Relaxed structures from a DFT study of the reaction SiH2(g) → SiH2* (addition to dangling bonds; the Si atom bridges the two sites) at neighbouring atoms of two dimers in one row (bare Ge and bare Ge) on clean Si(001)-2×1

They can include metastable forms and reference structures, such as a clean host or a free molecule. Learned potentials proposed many of the starting structures, and made any amorphous part.

A slab (Ge2H36Si111), relaxed in r2SCAN+rVV10 with the first 64 atoms held:
149
Lattice="15.3748 0 0 0 15.3748 0 0 0 27.5" pbc="T T F"
H 1.922 0.789 6
H 5.766 0.789 6
H 9.609 0.789 6
H 13.453 0.789 6
H 1.922 3.055 6
H 5.766 3.055 6
H 9.609 3.055 6
H 13.453 3.055 6
H 1.922 4.633 6
H 5.766 4.633 6
H 9.609 4.633 6
H 13.453 4.633 6
H 1.922 6.899 6
H 5.766 6.899 6
H 9.609 6.899 6
H 13.453 6.899 6
H 1.922 8.476 6
H 5.766 8.476 6
H 9.609 8.476 6
H 13.453 8.476 6
H 1.922 10.742 6
H 5.766 10.742 6
H 9.609 10.742 6
H 13.453 10.742 6
H 1.922 12.32 6
H 5.766 12.32 6
H 9.609 12.32 6
H 13.453 12.32 6
H 1.922 14.586 6
H 5.766 14.586 6
H 9.609 14.586 6
H 13.453 14.586 6
Si 1.922 1.922 6.968
Si 5.766 1.922 6.968
Si 9.609 1.922 6.968
Si 13.453 1.922 6.968
Si 1.922 5.766 6.968
Si 5.766 5.766 6.968
Si 9.609 5.766 6.968
Si 13.453 5.766 6.968
Si 1.922 9.609 6.968
Si 5.766 9.609 6.968
Si 9.609 9.609 6.968
Si 13.453 9.609 6.968
Si 1.922 13.453 6.968
Si 5.766 13.453 6.968
Si 9.609 13.453 6.968
Si 13.453 13.453 6.968
Si 0 1.922 8.327
Si 3.844 1.922 8.327
Si 7.687 1.922 8.327
Si 11.531 1.922 8.327
Si 0 5.766 8.327
Si 3.844 5.766 8.327
Si 7.687 5.766 8.327
Si 11.531 5.766 8.327
Si 0 9.609 8.327
Si 3.844 9.609 8.327
Si 7.687 9.609 8.327
Si 11.531 9.609 8.327
Si 0 13.453 8.327
Si 3.844 13.453 8.327
Si 7.687 13.453 8.327
Si 11.531 13.453 8.327
Si 15.344 0 9.691
Si 3.865 3.846 9.693
Si 7.63 3.848 9.695
Si 15.308 3.843 9.683
Si 11.529 3.85 9.701
Si 3.9 7.679 9.67
Si 7.668 7.684 9.676
Si 11.605 7.675 9.668
Si 15.363 7.685 9.683
Si 3.859 11.537 9.677
Si 7.636 11.533 9.677
Si 11.573 11.545 9.666
Si 15.321 11.535 9.677
Si 3.904 15.373 9.686
Si 7.671 15.373 9.695
Si 11.568 15.367 9.704
Si 1.945 0.001 10.939
Si 1.889 3.842 10.941
Si 1.955 7.685 10.94
Si 9.649 7.66 10.907
Si 1.897 11.531 10.94
Si 9.611 11.563 10.907
Si 9.568 3.871 10.994
Si 9.614 15.353 10.997
Si 5.793 -0.002 11.149
Si 13.419 3.839 11.142
Si 5.779 7.666 11.116
Si 13.485 7.682 11.132
Si 5.738 11.544 11.118
Si 13.442 11.544 11.13
Si 5.745 3.852 11.16
Si 13.463 15.37 11.157
Si 9.713 9.611 12.126
Si 1.918 1.921 12.269
Si 9.592 1.927 12.296
Si 1.916 5.764 12.269
Si 9.546 5.809 12.33
Si 1.944 9.608 12.266
Si 9.591 13.415 12.332
Si 1.912 13.454 12.266
Si 13.453 5.763 12.547
Si 5.751 9.604 12.469
Si 13.492 9.613 12.514
Si 5.76 1.921 12.559
Si 13.44 1.924 12.564
Si 5.771 5.777 12.581
Si 5.754 13.445 12.56
Si 13.429 13.448 12.571
Si 7.868 9.599 13.477
Si 11.451 9.616 13.706
Si 3.731 1.815 13.808
Si 11.41 1.824 13.83
Si 0.102 2.025 13.805
Si 7.778 2.026 13.827
Si 0.103 5.654 13.809
Si 11.416 5.821 13.795
Si 3.731 5.876 13.803
Si 3.766 9.501 13.799
Si 0.125 9.715 13.79
Si 0.098 13.339 13.804
Si 11.39 13.486 13.835
Si 3.725 13.564 13.8
Si 7.773 5.75 13.903
Si 7.749 13.36 13.878
Si 2.855 3.846 14.544
Si 0.997 7.685 14.532
Si 2.863 11.525 14.53
Si 0.986 15.368 14.538
Si 8.681 0.01 14.583
Si 10.479 3.832 14.569
Ge 8.358 7.848 15.036
Si 10.802 7.759 14.987
Ge 8.422 11.323 15.047
Si 10.862 11.492 14.981
Si 10.898 15.354 15.233
Si 3.209 -0.001 15.266
Si 0.629 3.838 15.264
Si 8.267 3.857 15.261
Si 3.222 7.691 15.26
Si 0.64 11.523 15.258
H 11.383 7.783 16.361
H 11.404 11.42 16.37
H 6.1 9.624 16.479
Si 7.588 9.598 16.566
H 7.979 9.599 18.004

A slab (Ge2H34Si111), relaxed in r2SCAN+rVV10 with the first 64 atoms held:
147
Lattice="15.3748 0 0 0 15.3748 0 0 0 27.5" pbc="T T F"
H 1.922 0.789 6
H 5.766 0.789 6
H 9.609 0.789 6
H 13.453 0.789 6
H 1.922 3.055 6
H 5.766 3.055 6
H 9.609 3.055 6
H 13.453 3.055 6
H 1.922 4.633 6
H 5.766 4.633 6
H 9.609 4.633 6
H 13.453 4.633 6
H 1.922 6.899 6
H 5.766 6.899 6
H 9.609 6.899 6
H 13.453 6.899 6
H 1.922 8.476 6
H 5.766 8.476 6
H 9.609 8.476 6
H 13.453 8.476 6
H 1.922 10.742 6
H 5.766 10.742 6
H 9.609 10.742 6
H 13.453 10.742 6
H 1.922 12.32 6
H 5.766 12.32 6
H 9.609 12.32 6
H 13.453 12.32 6
H 1.922 14.586 6
H 5.766 14.586 6
H 9.609 14.586 6
H 13.453 14.586 6
Si 1.922 1.922 6.968
Si 5.766 1.922 6.968
Si 9.609 1.922 6.968
Si 13.453 1.922 6.968
Si 1.922 5.766 6.968
Si 5.766 5.766 6.968
Si 9.609 5.766 6.968
Si 13.453 5.766 6.968
Si 1.922 9.609 6.968
Si 5.766 9.609 6.968
Si 9.609 9.609 6.968
Si 13.453 9.609 6.968
Si 1.922 13.453 6.968
Si 5.766 13.453 6.968
Si 9.609 13.453 6.968
Si 13.453 13.453 6.968
Si 0 1.922 8.327
Si 3.844 1.922 8.327
Si 7.687 1.922 8.327
Si 11.531 1.922 8.327
Si 0 5.766 8.327
Si 3.844 5.766 8.327
Si 7.687 5.766 8.327
Si 11.531 5.766 8.327
Si 0 9.609 8.327
Si 3.844 9.609 8.327
Si 7.687 9.609 8.327
Si 11.531 9.609 8.327
Si 0 13.453 8.327
Si 3.844 13.453 8.327
Si 7.687 13.453 8.327
Si 11.531 13.453 8.327
Si 3.903 -0.001 9.685
Si 15.345 0 9.69
Si 3.865 3.846 9.693
Si 7.628 3.849 9.693
Si 15.308 3.843 9.681
Si 11.527 3.851 9.7
Si 3.902 7.679 9.67
Si 7.672 7.683 9.679
Si 11.604 7.675 9.67
Si 15.365 7.685 9.682
Si 3.86 11.538 9.675
Si 7.64 11.532 9.68
Si 11.572 11.545 9.668
Si 15.322 11.535 9.676
Si 7.668 15.372 9.693
Si 11.565 15.367 9.705
Si 1.944 0.001 10.939
Si 1.888 3.842 10.939
Si 1.957 7.685 10.939
Si 9.653 7.654 10.919
Si 1.898 11.532 10.939
Si 9.615 11.558 10.916
Si 9.564 3.871 10.991
Si 9.609 15.351 10.998
Si 5.791 0.001 11.148
Si 13.419 3.84 11.138
Si 5.78 7.663 11.116
Si 13.487 7.682 11.129
Si 5.737 11.546 11.116
Si 13.443 11.546 11.129
Si 5.744 3.852 11.159
Si 13.464 15.373 11.153
Si 9.713 9.607 12.14
Si 1.914 1.921 12.268
Si 9.586 1.926 12.289
Si 1.917 5.764 12.266
Si 9.546 5.803 12.343
Si 1.947 9.608 12.265
Si 9.587 13.411 12.34
Si 1.914 13.454 12.265
Si 13.461 5.763 12.54
Si 5.746 9.605 12.464
Si 13.502 9.614 12.509
Si 5.76 1.923 12.56
Si 13.44 1.925 12.558
Si 5.772 5.774 12.583
Si 5.753 13.449 12.558
Si 13.437 13.451 12.566
Si 7.856 9.596 13.476
Si 11.476 9.617 13.715
Si 3.729 1.817 13.805
Si 11.407 1.834 13.813
Si 0.097 2.026 13.805
Si 7.778 2.036 13.828
Si 0.106 5.655 13.807
Si 11.436 5.82 13.799
Si 3.73 5.873 13.802
Si 3.767 9.502 13.798
Si 0.13 9.717 13.789
Si 0.101 13.342 13.803
Si 11.404 13.506 13.83
Si 3.725 13.566 13.799
Si 7.77 5.741 13.91
Si 7.743 13.365 13.881
Si 2.846 3.846 14.541
Si 0.997 7.686 14.532
Si 2.866 11.527 14.529
Si 0.988 15.372 14.536
Si 8.675 0.017 14.578
Si 10.49 3.841 14.565
Si 10.787 7.753 14.946
Si 10.844 11.506 14.923
Ge 8.346 7.844 15.036
Ge 8.415 11.325 15.046
Si 10.893 15.371 15.219
Si 3.211 0.002 15.265
Si 0.621 3.84 15.264
Si 8.279 3.857 15.275
Si 3.222 7.691 15.256
Si 0.642 11.526 15.255
H 6.111 9.629 16.498
Si 7.6 9.598 16.572
H 8.006 9.599 18.006
